Relaxed structures from a DFT study of an O vacancy holding one H in amorphous In-Ga-Zn oxide (In:Ga:Zn = 1:1:2)

They can include metastable forms and reference structures, such as a clean host or a free molecule. Learned potentials proposed many of the starting structures, and made any amorphous part.

A periodic cell (Ga18HIn18O89Zn36, charge +1), relaxed in r2SCAN:
162
Lattice="12.7258 0 0 0 12.7258 0 0 0 12.7258" pbc="T T T"
In 3.446 2.176 0.115
Zn 10.819 7.268 0.138
In 6.588 5.971 0.151
Ga 0.681 8.887 0.24
O 4.217 4.088 0.308
O 9.911 12.244 0.32
O 12.422 1.055 0.37
O 9.811 2.444 0.419
Zn 0.782 5.569 0.615
O 7.642 7.724 0.604
O 2.335 8.427 0.813
O 12.322 10.345 0.765
O 12.599 7.347 0.956
In 0.941 12.141 1.075
Ga 8.282 3.14 1.182
O 12.239 4.282 1.302
O 2.203 1.177 1.411
Zn 8.429 11.646 1.443
Zn 10.749 0.934 1.633
Zn 3.567 9.701 1.56
O 9.487 9.815 1.591
H 7.233 2.014 1.729
Zn 0.429 2.522 1.764
O 5.587 9.797 1.81
O 2.281 5.367 1.96
O 5.483 5.945 1.967
Ga 8.82 8.14 2.006
O 10.255 6.934 2.118
Ga 4.117 4.672 2.157
Zn 10.688 4.975 2.375
Zn 2.361 7.275 2.417
O 2.413 11.021 2.381
O 4.439 2.745 2.621
O 8.936 4.079 2.625
In 11.169 10.692 2.602
Zn 3.132 0.1 2.827
O 5.003 -0.001 2.887
Zn 12.063 7.505 2.869
In 5.744 7.808 2.916
O 11.679 1.98 2.975
O 0.015 12.105 2.979
O 9.995 12.348 3.034
Zn 5.993 1.592 3.127
O 3.75 8.298 3.224
Ga 5.779 11.096 3.17
O 7.503 11.677 3.168
O 7.725 8.093 3.447
O 1.512 2.835 3.533
O 11.977 9.183 3.747
O 1.009 6.962 3.931
In 1.161 4.859 3.976
Ga 3.299 2.906 4.085
O 3.675 4.763 4.092
O 11.661 4.87 4.122
Zn 0.311 1.058 4.184
Ga 8.028 3.829 4.229
In 1.173 10.765 4.212
Zn 10.984 2.975 4.437
Ga 8.895 11.782 4.362
O 2.134 0.042 4.57
O 7.034 2.261 4.591
O 7.066 5.263 4.631
O 5.299 10.28 4.706
O 5.624 7.38 5.116
Zn 5.151 5.446 5.211
In 7.771 7.095 5.301
In 3.98 8.671 5.345
O 9.395 10.285 5.321
O 9.309 3.17 5.399
O 1.971 9.32 5.476
Zn 11.097 5.901 5.619
Ga 1.339 7.534 5.746
O 12.354 10.979 5.655
O 12.105 1.942 5.779
O 3.396 2.305 5.796
O 9.812 7.317 5.777
In 11.217 9.201 5.795
O 8.858 0.114 5.91
Ga 2.983 0.534 6.133
Ga 8.114 1.796 6.111
O 1.292 4.643 6.063
O 12.366 7.41 6.439
Zn 5.668 11.036 6.397
O 2.932 7.086 6.536
Zn 10.809 1.063 6.806
O 4.611 12.573 6.768
Zn 0.02 3.419 6.915
O 4.901 4.651 6.937
In 2.941 3.95 7.198
O 11.118 4.661 7.282
O 4.464 9.621 7.257
In 9.162 11.058 7.284
Zn 0.221 11.659 7.306
O 1.787 0.096 7.425
O 7.565 7.454 7.417
O 7.872 4.643 7.496
O 6.828 1.635 7.593
Zn 6.227 3.505 7.619
O 7.105 10.469 7.619
Zn 9.416 7.737 7.738
O 9.384 2.06 7.755
Zn 6.141 8.7 7.759
Ga 9.514 3.925 7.928
O 10.366 9.416 7.928
O 11.093 12.233 7.851
Zn 11.995 6.308 8.113
Ga 5.292 0.7 8.234
In 2.819 10.095 8.349
O 1.298 2.975 8.36
Zn 3.458 6.737 8.382
O 0.806 10.241 8.535
O 4.08 1.997 8.622
In 6.831 5.936 8.85
O 5.317 7.349 8.938
Zn 8.207 1.177 9.081
In 2.181 1.157 9.223
O 3.21 4.938 9.154
O 0.731 6.09 9.179
O 10.48 7.002 9.222
O 8.778 11.995 9.237
O 2.95 8.357 9.648
Zn 7.135 10.879 9.574
Ga 10.619 12.266 9.622
O 6.138 4.042 9.679
O 3.082 11.76 9.692
O 5.978 12.475 9.682
O 9.349 4.117 9.802
Zn 4.308 3.51 9.946
Zn 11.026 8.924 9.891
In 1.299 4.291 10.106
O 0.514 0.348 10.197
Ga 9.664 5.823 10.43
Zn 1.354 7.401 10.402
O 10.595 1.102 10.541
O 11.276 10.844 10.548
In 0.692 10.941 10.486
O 7.912 6.487 10.616
In 4.787 8.437 10.715
Zn 7.68 3.575 10.777
O 6.777 9.443 10.824
O 2.738 2.664 10.905
O 7.631 1.574 10.974
O 0.328 8.858 11.135
O 12.49 3.276 11.16
Ga 12.282 1.472 11.282
Ga 6.285 0.347 11.446
Zn 8.188 8.271 11.474
Ga 3.578 11.662 11.456
O 1.701 5.795 11.667
O 10.072 8.653 11.67
Zn 9.257 0.945 11.94
O 4.976 6.758 11.87
O 4.518 0.492 12.036
O 10.493 5.609 12.009
O 4.401 10.111 11.982
Zn 3.499 5.634 12.119
O 1.891 11.353 12.147
Zn 11.114 3.836 12.412
Zn 10.533 10.461 12.424
O 7.526 4.188 12.613
O 7.122 11.923 12.6
Zn 6.215 10.241 12.713

A periodic cell (Ga18HIn18O89Zn36, charge +1), relaxed in HSE06:
162
Lattice="12.7258 0 0 0 12.7258 0 0 0 12.7258" pbc="T T T"
In 3.429 2.164 0.082
Zn 10.823 7.265 0.121
In 6.578 5.968 0.194
O 4.203 4.055 0.341
Ga 0.691 8.894 0.251
O 9.908 12.243 0.313
O 12.435 1.049 0.371
O 9.809 2.454 0.414
Zn 0.784 5.581 0.622
O 7.657 7.696 0.601
O 2.331 8.437 0.848
O 12.332 10.355 0.764
O 12.597 7.358 0.951
In 0.954 12.149 1.079
Ga 8.284 3.146 1.177
O 12.23 4.289 1.29
O 2.218 1.181 1.4
Zn 8.435 11.637 1.441
Zn 10.754 0.93 1.627
Zn 3.557 9.691 1.625
O 9.491 9.805 1.589
H 7.239 2.01 1.71
Zn 0.411 2.534 1.768
O 5.58 9.794 1.819
O 2.281 5.367 1.963
O 5.46 5.945 1.98
Ga 8.82 8.135 2.004
O 10.252 6.934 2.1
Ga 4.106 4.654 2.178
Zn 10.681 4.977 2.374
Zn 2.362 7.267 2.438
O 2.404 11.038 2.389
O 8.927 4.075 2.627
In 11.175 10.688 2.584
O 4.438 2.75 2.676
Zn 3.143 0.107 2.825
Zn 12.053 7.515 2.858
In 5.739 7.8 2.932
O 5.012 12.711 2.904
O 11.674 1.975 2.977
O 0.015 12.099 2.974
O 10 12.328 3.026
Zn 5.978 1.59 3.144
O 3.761 8.287 3.235
Ga 5.79 11.087 3.18
O 7.513 11.66 3.174
O 7.717 8.065 3.436
O 1.504 2.853 3.532
O 11.936 9.183 3.742
O 0.993 6.952 3.929
In 1.148 4.862 3.987
Ga 3.28 2.923 4.11
O 3.654 4.774 4.101
O 11.655 4.871 4.119
Zn 0.307 1.067 4.186
Ga 8.024 3.822 4.229
In 1.174 10.793 4.214
Zn 10.986 2.976 4.444
Ga 8.904 11.781 4.359
O 2.135 0.054 4.572
O 7.037 2.257 4.592
O 7.068 5.256 4.638
O 5.306 10.27 4.713
O 5.622 7.38 5.116
Zn 5.147 5.444 5.215
In 7.767 7.082 5.291
In 3.979 8.673 5.348
O 9.402 10.299 5.332
O 9.301 3.16 5.396
O 1.977 9.315 5.404
Zn 11.093 5.896 5.624
Ga 1.33 7.561 5.726
O 12.38 10.948 5.669
O 12.092 1.938 5.785
O 3.37 2.309 5.809
O 9.805 7.314 5.753
In 11.208 9.207 5.782
O 8.858 0.115 5.905
Ga 2.974 0.539 6.141
Ga 8.11 1.793 6.11
O 1.286 4.631 6.061
O 12.362 7.423 6.431
Zn 5.648 11.036 6.405
O 2.912 7.117 6.535
Zn 10.787 1.053 6.801
O 4.603 12.579 6.773
Zn 0.017 3.409 6.923
O 4.877 4.635 6.928
In 2.924 3.953 7.196
O 11.11 4.66 7.282
O 4.452 9.615 7.261
In 9.15 11.056 7.282
Zn 0.234 11.643 7.321
O 1.773 0.123 7.426
O 7.563 7.446 7.394
O 7.873 4.646 7.503
O 6.818 1.641 7.581
Zn 6.226 3.519 7.621
O 7.1 10.469 7.62
Zn 9.417 7.73 7.706
Zn 6.146 8.695 7.746
O 9.371 2.059 7.755
O 11.098 12.228 7.845
Ga 9.51 3.92 7.93
O 10.346 9.42 7.913
Zn 12.009 6.313 8.104
Ga 5.287 0.704 8.233
O 1.298 2.982 8.369
Zn 3.479 6.742 8.368
In 2.859 10.087 8.415
O 4.075 1.988 8.63
O 0.856 10.253 8.56
In 6.851 5.943 8.847
O 5.339 7.346 8.941
Zn 8.183 1.162 9.074
O 3.191 4.944 9.13
In 2.176 1.166 9.214
O 0.696 6.082 9.226
O 10.48 7.007 9.195
O 8.787 11.989 9.225
Zn 7.131 10.881 9.574
Ga 10.622 12.261 9.609
O 6.138 4.062 9.671
O 2.982 8.338 9.663
O 3.128 11.777 9.682
O 6.01 12.501 9.677
O 9.346 4.122 9.796
Zn 4.301 3.525 9.91
Zn 10.982 8.934 9.866
In 1.3 4.294 10.111
O 0.541 0.342 10.208
Ga 9.678 5.828 10.405
Zn 1.371 7.395 10.419
O 10.619 1.083 10.543
O 11.282 10.84 10.532
In 0.685 10.938 10.502
O 7.938 6.496 10.578
In 4.813 8.41 10.725
Zn 7.671 3.591 10.782
O 6.78 9.437 10.824
O 2.74 2.674 10.896
O 7.635 1.583 10.976
O 12.506 3.26 11.156
O 0.371 8.872 11.153
Ga 12.299 1.461 11.283
Ga 6.293 0.356 11.449
Zn 8.184 8.256 11.475
Ga 3.582 11.665 11.45
O 1.721 5.781 11.677
O 10.071 8.659 11.657
Zn 9.273 0.958 11.933
O 4.99 6.737 11.877
O 4.403 10.106 11.938
O 4.524 0.495 12.026
O 10.508 5.614 11.979
O 1.895 11.38 12.139
Zn 3.509 5.619 12.164
Zn 11.125 3.842 12.392
Zn 10.544 10.464 12.416
O 7.514 4.202 12.622
O 7.11 11.926 12.604
Zn 6.183 10.259 12.712

A periodic cell (Ga18In18O90Zn36), relaxed in r2SCAN:
162
Lattice="12.7258 0 0 0 12.7258 0 0 0 12.7258" pbc="T T T"
Zn 6.215 10.203 0.013
O 7.2 11.809 0.03
In 6.586 6.014 0.134
Zn 10.802 7.279 0.135
In 3.482 2.208 0.182
Ga 0.683 8.852 0.25
O 4.223 4.152 0.261
O 9.967 12.246 0.345
O 12.448 1.057 0.379
O 9.878 2.465 0.395
Zn 0.77 5.563 0.607
O 7.635 7.781 0.579
O 12.359 10.346 0.74
O 2.338 8.4 0.819
Ga 8.268 3.123 1.019
O 12.578 7.342 0.972
In 0.963 12.135 1.065
O 6.994 1.776 1.168
O 12.233 4.282 1.321
O 2.201 1.165 1.424
Zn 8.48 11.62 1.523
Zn 10.748 0.924 1.637
Zn 3.558 9.681 1.57
O 9.522 9.779 1.6
Zn 0.407 2.508 1.768
O 5.561 9.752 1.838
O 2.256 5.359 1.951
O 5.489 5.954 1.955
Ga 8.807 8.123 2.008
Ga 4.101 4.694 2.114
O 10.226 6.89 2.104
Zn 10.635 4.917 2.358
Zn 2.339 7.255 2.439
O 2.384 10.986 2.386
O 4.359 2.734 2.507
O 8.862 4.006 2.534
In 11.181 10.675 2.587
Zn 3.108 0.069 2.832
Zn 5.997 1.546 2.872
Zn 12.018 7.471 2.882
In 5.726 7.803 2.938
O 4.967 12.663 2.86
O 11.644 1.964 2.991
O 12.723 12.088 2.964
O 9.969 12.304 3.051
Ga 5.762 11.062 3.194
O 7.497 11.584 3.238
O 3.723 8.266 3.251
O 1.471 2.825 3.518
O 7.724 8.03 3.453
O 11.955 9.159 3.751
O 0.968 6.925 3.935
Ga 3.278 2.892 4.015
O 3.68 4.74 4.043
In 1.103 4.827 3.979
Ga 7.971 3.778 4.137
O 11.595 4.836 4.124
Zn 0.251 1.028 4.198
In 1.151 10.738 4.209
O 7.033 2.181 4.377
Ga 8.89 11.741 4.406
Zn 10.931 2.941 4.464
O 2.069 0.032 4.551
O 7.042 5.208 4.644
O 5.277 10.246 4.729
O 5.615 7.36 5.114
Zn 5.109 5.443 5.174
In 7.75 7.039 5.326
O 9.227 3.137 5.378
In 3.965 8.654 5.376
O 9.396 10.264 5.385
O 1.948 9.284 5.451
Zn 11.056 5.858 5.64
O 3.37 2.3 5.727
Ga 1.318 7.513 5.748
O 12.366 10.951 5.676
O 12.034 1.905 5.809
O 9.794 7.289 5.782
In 11.213 9.185 5.812
O 8.828 0.104 5.926
Ga 8.013 1.765 5.995
Ga 2.942 0.537 6.087
O 1.278 4.593 6.062
O 12.347 7.379 6.444
Zn 5.667 11.037 6.409
O 2.913 7.067 6.531
O 4.568 12.569 6.664
Zn 10.679 1.089 6.854
Zn 0.002 3.377 6.928
O 4.846 4.734 6.928
In 2.944 3.896 7.205
O 6.703 1.793 7.33
O 11.089 4.607 7.292
O 4.455 9.627 7.275
In 9.141 11.037 7.346
Zn 0.212 11.679 7.321
O 1.807 0.084 7.432
O 7.558 7.488 7.423
Zn 6.247 3.638 7.527
O 7.906 4.739 7.501
O 7.084 10.493 7.646
Zn 9.417 7.718 7.742
O 9.25 2.019 7.833
Zn 6.159 8.745 7.814
O 11.093 12.239 7.846
O 10.382 9.396 7.945
Ga 9.471 3.871 7.958
Ga 5.253 0.805 8.062
Zn 11.981 6.255 8.12
O 1.28 2.969 8.378
Zn 3.477 6.725 8.364
In 2.878 10.207 8.407
O 4.021 2.096 8.482
O 0.868 10.319 8.59
In 6.846 5.974 8.881
O 5.313 7.363 8.946
Zn 7.935 1.056 9.112
In 2.228 1.161 9.228
O 3.227 4.938 9.18
O 0.753 6.092 9.15
O 10.492 6.993 9.218
O 8.816 11.951 9.287
O 6.189 0.044 9.405
O 6.162 4.045 9.643
O 2.955 8.401 9.642
Zn 7.011 11.054 9.632
Ga 10.632 12.288 9.618
O 3.304 11.885 9.694
O 9.352 4.127 9.819
Zn 4.346 3.49 9.937
Zn 11.015 8.941 9.877
In 1.335 4.301 10.104
O 0.58 0.346 10.21
Ga 9.66 5.833 10.435
Zn 1.361 7.421 10.36
O 10.695 1.122 10.532
O 11.302 10.86 10.55
O 7.937 6.561 10.605
In 0.704 10.947 10.555
Zn 7.687 3.518 10.738
In 4.779 8.487 10.707
O 6.756 9.501 10.782
O 2.813 2.623 10.915
O 7.682 1.565 11.126
O 0.348 8.858 11.145
O 12.569 3.286 11.198
Ga 12.361 1.48 11.291
Zn 8.182 8.348 11.443
Ga 3.715 11.774 11.486
O 1.688 5.823 11.66
O 10.077 8.676 11.661
Zn 9.376 0.948 11.913
O 4.975 6.813 11.865
O 10.559 5.627 11.977
O 4.409 10.148 12.003
Zn 3.496 5.685 12.071
O 1.988 11.451 12.121
O 4.659 0.551 12.197
Ga 6.519 0.731 12.384
Zn 11.143 3.846 12.395
Zn 10.547 10.478 12.411
O 7.611 4.308 12.517

A periodic cell (Ga18HIn18O89Zn36, net moment 1 μB), relaxed in r2SCAN:
162
Lattice="12.7258 0 0 0 12.7258 0 0 0 12.7258" pbc="T T T"
In 3.606 2.058 0.065
In 6.569 5.907 0.092
Zn 10.827 7.283 0.103
Ga 0.687 8.938 0.193
O 9.912 12.227 0.34
O 12.441 1.011 0.366
O 9.888 2.425 0.423
O 4.131 4.06 0.369
Zn 0.799 5.596 0.605
O 7.609 7.679 0.6
O 2.304 8.424 0.823
O 12.26 10.318 0.781
O 12.604 7.367 0.917
In 0.953 12.123 1.051
Ga 8.362 3.131 1.197
O 12.282 4.272 1.273
O 2.218 1.193 1.392
Zn 8.363 11.664 1.366
Zn 3.579 9.702 1.488
Zn 10.768 0.927 1.645
O 9.435 9.819 1.605
Zn 0.5 2.506 1.725
O 5.604 9.856 1.805
O 2.263 5.401 1.968
O 5.495 5.913 1.958
Ga 8.81 8.117 1.974
O 10.279 6.951 2.098
Ga 4.099 4.681 2.169
Zn 10.796 5.012 2.352
Zn 2.356 7.302 2.41
O 2.446 11.025 2.367
O 9.045 4.146 2.596
In 11.138 10.698 2.596
O 4.476 2.805 2.725
Zn 3.128 0.117 2.804
Zn 12.087 7.558 2.816
In 5.753 7.8 2.825
O 11.753 1.969 2.949
O 5.003 0.062 2.978
O 0.036 12.091 2.958
O 7.518 11.732 3.115
O 10.045 12.378 3.098
O 3.771 8.333 3.191
Ga 5.798 11.148 3.156
Zn 5.904 1.647 3.403
O 7.72 8.018 3.426
O 1.517 2.833 3.55
O 11.985 9.198 3.745
O 1.02 6.99 3.929
In 1.192 4.877 3.998
Ga 3.273 2.937 4.126
O 3.559 4.814 4.105
O 11.706 4.87 4.14
Zn 0.365 1.047 4.159
Ga 8.172 3.8 4.153
In 1.16 10.758 4.187
Ga 8.884 11.763 4.345
Zn 11.098 2.953 4.426
O 2.162 0.015 4.583
O 5.382 10.38 4.739
O 6.941 2.429 4.807
O 7.177 5.139 4.798
O 5.592 7.403 5.05
O 9.381 3.004 5.295
In 7.731 7.065 5.293
In 4.036 8.838 5.269
O 9.376 10.259 5.304
Zn 4.446 5.887 5.45
O 2.004 9.35 5.489
Zn 11.096 5.914 5.613
O 12.358 10.963 5.643
Ga 1.368 7.568 5.715
O 12.215 1.952 5.783
O 3.478 2.261 5.792
O 9.803 7.309 5.773
In 11.195 9.194 5.798
O 8.68 0.011 5.914
Ga 3.03 0.488 6.144
O 1.429 4.589 6.088
Ga 8.206 1.753 6.196
Zn 6.47 3.949 6.302
O 3.01 7.069 6.441
O 12.404 7.414 6.432
Zn 5.713 11.078 6.482
O 4.676 12.626 6.804
Zn 11.022 1.123 6.935
Zn 0.084 3.469 6.925
O 4.9 4.754 6.95
O 4.475 9.614 7.243
In 3.031 3.767 7.302
O 11.138 4.655 7.263
In 9.111 11.041 7.278
Zn 0.249 11.628 7.284
O 1.84 0.039 7.447
O 7.517 7.372 7.397
O 7.906 4.575 7.492
O 6.934 1.695 7.605
O 9.509 2.047 7.745
Zn 9.357 7.71 7.74
O 7.077 10.44 7.715
Zn 6.158 8.674 7.825
O 10.318 9.396 7.905
O 11.125 12.215 7.852
Ga 9.553 3.912 7.97
Zn 12.001 6.316 8.115
Ga 5.393 0.879 8.199
In 2.787 9.998 8.303
O 1.288 2.897 8.388
Zn 3.423 6.675 8.387
O 0.766 10.143 8.458
O 4.043 2.052 8.573
In 6.724 5.759 8.821
O 5.296 7.295 8.921
Zn 8.219 1.209 9.065
O 0.773 6.036 9.122
O 3.228 4.885 9.162
O 10.481 6.998 9.198
O 8.77 11.998 9.204
In 2.233 1.094 9.267
O 2.927 8.281 9.615
Ga 10.59 12.236 9.612
Zn 7.042 11.05 9.651
O 2.961 11.565 9.732
O 5.919 12.669 9.747
O 9.366 4.131 9.811
Zn 10.983 8.894 9.887
Zn 4.382 3.478 9.988
In 1.326 4.238 10.104
O 6.095 4.219 10.073
O 0.585 0.293 10.252
Ga 9.622 5.85 10.427
Zn 1.318 7.348 10.393
In 0.659 10.874 10.403
O 10.655 1.059 10.54
O 7.891 6.533 10.547
O 11.249 10.809 10.528
In 4.788 8.364 10.695
Zn 7.703 3.51 10.816
O 6.717 9.498 10.811
O 7.787 1.565 10.912
O 2.786 2.597 10.896
O 0.265 8.794 11.095
O 12.518 3.238 11.158
Ga 12.318 1.434 11.286
Zn 8.109 8.287 11.463
Ga 3.444 11.427 11.495
Ga 6.145 0.616 11.565
O 1.694 5.766 11.639
O 10.009 8.653 11.666
Zn 9.286 0.924 11.934
O 4.932 6.741 11.916
O 10.538 5.623 11.963
O 4.303 0.152 12.148
Zn 3.489 5.566 12.11
O 4.329 9.92 12.053
H 5.687 2.083 12.19
O 1.753 11.058 12.184
Zn 11.139 3.846 12.381
Zn 10.511 10.444 12.422
O 7.672 4.224 12.642
O 7.065 12.028 12.56
Zn 6.134 10.374 12.654

A periodic cell (Ga18HIn18O89Zn36, net moment 1 μB), relaxed in HSE06:
162
Lattice="12.7258 0 0 0 12.7258 0 0 0 12.7258" pbc="T T T"
In 3.584 2.049 0.034
Zn 10.829 7.282 0.093
In 6.558 5.905 0.166
Ga 0.692 8.943 0.196
O 9.906 12.223 0.321
O 12.455 1.005 0.363
O 9.882 2.431 0.409
O 4.121 4.028 0.403
Zn 0.799 5.604 0.607
O 7.624 7.657 0.596
O 2.298 8.441 0.848
O 12.264 10.321 0.773
O 12.604 7.376 0.915
In 0.964 12.13 1.059
Ga 8.363 3.132 1.185
O 12.274 4.278 1.26
O 2.228 1.198 1.388
Zn 8.378 11.677 1.394
Zn 3.577 9.707 1.522
Zn 10.778 0.925 1.622
O 9.425 9.817 1.61
Zn 0.488 2.516 1.728
O 5.608 9.866 1.831
O 2.262 5.409 1.964
O 5.46 5.927 1.986
Ga 8.805 8.119 1.975
O 10.27 6.954 2.081
Ga 4.078 4.669 2.191
Zn 10.785 5.014 2.343
Zn 2.355 7.303 2.42
O 2.438 11.041 2.375
O 9.037 4.132 2.592
In 11.145 10.683 2.567
Zn 3.136 0.123 2.806
O 4.475 2.824 2.786
Zn 12.075 7.562 2.81
O 11.743 1.967 2.943
In 5.74 7.805 2.858
O 5.006 0.058 3.019
O 0.03 12.08 2.951
O 10.044 12.348 3.053
O 3.772 8.332 3.203
Ga 5.814 11.154 3.18
O 7.525 11.764 3.164
Zn 5.902 1.656 3.41
O 7.707 8.006 3.419
O 1.505 2.849 3.548
O 11.94 9.196 3.742
O 1.008 6.983 3.926
In 1.176 4.88 4.01
O 3.514 4.827 4.11
O 11.699 4.879 4.127
Zn 0.352 1.054 4.16
Ga 3.248 2.951 4.153
Ga 8.177 3.805 4.155
In 1.157 10.786 4.189
Zn 11.098 2.962 4.423
Ga 8.923 11.788 4.353
O 2.151 0.024 4.588
O 5.387 10.368 4.749
O 6.95 2.442 4.82
O 7.196 5.159 4.781
O 5.582 7.41 5.06
O 9.379 3.03 5.301
In 7.73 7.076 5.287
In 4.03 8.848 5.272
O 9.367 10.286 5.324
Zn 4.396 5.912 5.447
O 2.007 9.35 5.429
Zn 11.093 5.911 5.617
Ga 1.355 7.595 5.695
O 12.373 10.936 5.652
O 12.169 1.92 5.778
O 3.447 2.258 5.805
O 9.8 7.316 5.75
In 11.183 9.199 5.787
O 8.882 0.093 5.908
O 1.399 4.554 6.084
Ga 3.01 0.489 6.154
Ga 8.194 1.779 6.205
Zn 6.454 4.017 6.276
O 2.985 7.091 6.442
O 12.401 7.425 6.421
Zn 5.685 11.07 6.494
Zn 10.875 1.027 6.796
O 4.643 12.609 6.82
Zn 0.061 3.412 6.924
O 4.848 4.744 6.909
O 4.464 9.596 7.25
In 3.001 3.766 7.295
O 11.13 4.657 7.257
In 9.116 11.036 7.29
Zn 0.254 11.615 7.299
O 7.528 7.373 7.378
O 1.82 0.063 7.454
O 7.89 4.567 7.493
O 6.934 1.591 7.593
O 9.487 2.061 7.746
Zn 9.373 7.7 7.719
O 7.08 10.45 7.709
Zn 6.169 8.669 7.815
O 11.13 12.2 7.843
O 10.313 9.395 7.888
Ga 9.548 3.912 7.961
Zn 12.026 6.305 8.099
Ga 5.377 0.848 8.213
O 1.285 2.902 8.395
Zn 3.464 6.669 8.384
In 2.821 9.974 8.366
O 0.811 10.144 8.477
O 4.039 2.03 8.577
In 6.768 5.775 8.841
O 5.33 7.294 8.935
Zn 8.218 1.192 9.062
O 3.219 4.878 9.138
O 0.753 6.026 9.162
O 10.506 7.004 9.177
O 8.788 11.983 9.204
In 2.219 1.11 9.257
O 2.967 8.255 9.638
Ga 10.611 12.237 9.595
Zn 7.049 11.043 9.652
O 2.979 11.552 9.746
O 9.359 4.148 9.795
O 5.919 12.654 9.762
Zn 4.39 3.48 9.947
Zn 10.983 8.899 9.873
O 6.106 4.219 10.033
In 1.333 4.238 10.107
O 0.611 0.288 10.266
Ga 9.652 5.858 10.401
Zn 1.341 7.337 10.41
In 0.673 10.876 10.412
O 10.677 1.043 10.539
O 7.937 6.558 10.497
O 11.272 10.81 10.509
In 4.817 8.342 10.721
Zn 7.695 3.52 10.822
O 6.721 9.495 10.824
O 7.787 1.569 10.907
O 2.785 2.606 10.885
O 0.301 8.802 11.101
O 12.534 3.226 11.15
Ga 12.332 1.426 11.285
Zn 8.117 8.275 11.464
Ga 3.449 11.423 11.507
Ga 6.148 0.614 11.57
O 1.718 5.749 11.648
O 10.018 8.662 11.656
Zn 9.295 0.93 11.918
O 10.545 5.627 11.944
O 4.959 6.708 11.916
O 4.334 9.913 12.049
H 5.667 2.097 12.145
Zn 3.503 5.547 12.149
O 4.302 0.151 12.156
O 1.756 11.076 12.19
Zn 11.152 3.85 12.36
Zn 10.522 10.455 12.402
O 7.052 12.044 12.596
O 7.643 4.231 12.654
Zn 6.123 10.389 12.667

A periodic cell (Ga18HIn18O89Zn36, charge -1), relaxed in r2SCAN:
162
Lattice="12.7258 0 0 0 12.7258 0 0 0 12.7258" pbc="T T T"
In 3.595 2.086 0.061
In 6.579 5.863 0.097
Zn 10.831 7.245 0.11
Ga 0.687 8.926 0.199
O 4.13 4.094 0.323
O 9.913 12.191 0.333
O 12.43 1.007 0.381
O 9.761 2.38 0.511
Zn 0.777 5.564 0.608
O 7.606 7.66 0.614
O 2.31 8.442 0.839
O 12.281 10.317 0.78
O 12.609 7.356 0.925
In 0.979 12.14 1.065
Ga 8.135 2.971 1.347
O 12.258 4.248 1.274
O 2.219 1.216 1.396
Zn 8.389 11.646 1.397
Zn 3.589 9.716 1.503
O 9.467 9.793 1.602
Zn 10.753 0.955 1.654
Zn 0.519 2.511 1.738
O 5.607 9.888 1.818
O 5.473 5.939 1.946
O 2.253 5.389 1.974
Ga 8.825 8.101 1.976
Ga 4.09 4.694 2.142
O 10.278 6.92 2.099
Zn 10.74 4.95 2.358
Zn 2.356 7.294 2.406
O 2.499 11.075 2.375
Zn 6.219 1.811 2.625
O 9.024 4.088 2.61
In 11.168 10.686 2.59
O 4.494 2.847 2.654
Zn 3.23 0.163 2.793
O 5.121 0.191 2.824
Zn 12.08 7.518 2.833
In 5.771 7.822 2.803
O 11.784 1.968 2.962
O 0.06 12.086 2.968
Ga 5.798 11.245 3.132
O 10.069 12.368 3.076
O 3.778 8.328 3.18
O 7.566 11.653 3.158
O 7.731 8.045 3.427
O 1.588 2.816 3.573
O 11.97 9.171 3.75
O 1.036 6.973 3.933
In 1.222 4.849 4.02
Ga 3.381 2.916 4.12
O 3.582 4.81 4.117
O 11.729 4.87 4.126
Zn 0.413 1.082 4.171
Ga 8.144 3.775 4.173
In 1.201 10.801 4.199
Zn 11.082 2.952 4.42
Ga 8.936 11.789 4.365
O 2.218 0.037 4.573
O 7.167 5.179 4.748
O 5.264 10.517 4.71
O 6.907 2.483 4.924
O 5.603 7.456 5.055
In 4.039 8.874 5.241
O 9.398 3.04 5.322
In 7.748 7.069 5.282
O 9.388 10.278 5.335
Zn 4.455 5.924 5.438
O 2.008 9.355 5.476
Zn 11.103 5.896 5.603
O 12.374 10.965 5.641
Ga 1.373 7.57 5.709
O 12.186 1.915 5.784
O 3.492 2.285 5.817
O 9.821 7.307 5.768
In 11.211 9.193 5.801
O 8.899 0.106 5.915
O 1.393 4.585 6.116
Ga 3.032 0.516 6.162
Ga 8.143 1.784 6.213
Zn 6.402 3.972 6.215
O 3.012 7.077 6.439
O 12.415 7.416 6.436
Zn 5.699 11.092 6.476
Zn 10.849 1.034 6.766
Zn 0.053 3.415 6.927
O 4.604 12.575 6.897
O 4.885 4.803 6.967
O 4.486 9.6 7.234
In 3.013 3.793 7.309
O 11.121 4.655 7.262
In 9.132 11.044 7.304
Zn 0.233 11.662 7.29
O 1.797 0.099 7.437
O 7.534 7.365 7.389
O 7.853 4.539 7.468
O 6.946 1.497 7.657
Zn 9.372 7.697 7.736
O 7.08 10.455 7.694
O 9.481 2.055 7.755
Zn 6.173 8.665 7.794
Ga 9.521 3.909 7.945
O 10.33 9.383 7.911
O 11.113 12.216 7.857
Zn 11.998 6.295 8.104
Ga 5.365 0.826 8.269
In 2.801 9.998 8.302
O 1.273 2.916 8.405
Zn 3.457 6.673 8.376
O 0.78 10.162 8.449
O 4.042 2.047 8.606
In 6.726 5.729 8.818
O 5.321 7.294 8.916
Zn 8.259 1.202 9.094
O 0.747 6.032 9.145
O 3.215 4.896 9.182
O 10.482 6.986 9.201
O 8.782 11.969 9.233
In 2.203 1.114 9.269
O 2.945 8.278 9.61
Ga 10.607 12.244 9.624
Zn 7.051 11.04 9.653
O 2.94 11.571 9.732
O 9.322 4.129 9.791
O 5.859 12.594 9.813
Zn 10.984 8.885 9.887
Zn 4.37 3.483 10
In 1.289 4.238 10.131
O 6.09 4.215 10.102
O 0.558 0.301 10.256
Ga 9.622 5.831 10.425
Zn 1.329 7.349 10.386
In 0.67 10.878 10.406
O 11.262 10.8 10.525
O 10.627 1.055 10.573
O 7.893 6.521 10.55
In 4.818 8.368 10.687
O 6.743 9.494 10.826
O 7.761 1.543 10.922
O 2.745 2.607 10.903
Zn 7.692 3.498 10.883
O 0.287 8.798 11.097
O 12.462 3.249 11.194
Ga 12.296 1.441 11.304
Zn 8.118 8.263 11.48
Ga 3.451 11.438 11.49
Ga 6.129 0.603 11.588
O 1.687 5.774 11.652
O 10.025 8.63 11.67
O 4.962 6.75 11.911
Zn 9.251 0.909 11.973
O 10.541 5.593 11.957
O 4.341 9.928 12.034
H 5.643 2.095 12.139
Zn 3.497 5.601 12.067
O 4.284 0.16 12.178
O 1.762 11.079 12.186
Zn 11.027 3.785 12.447
Zn 10.52 10.426 12.422
O 7.057 12.041 12.608
O 7.677 4.176 12.711
Zn 6.139 10.379 12.663
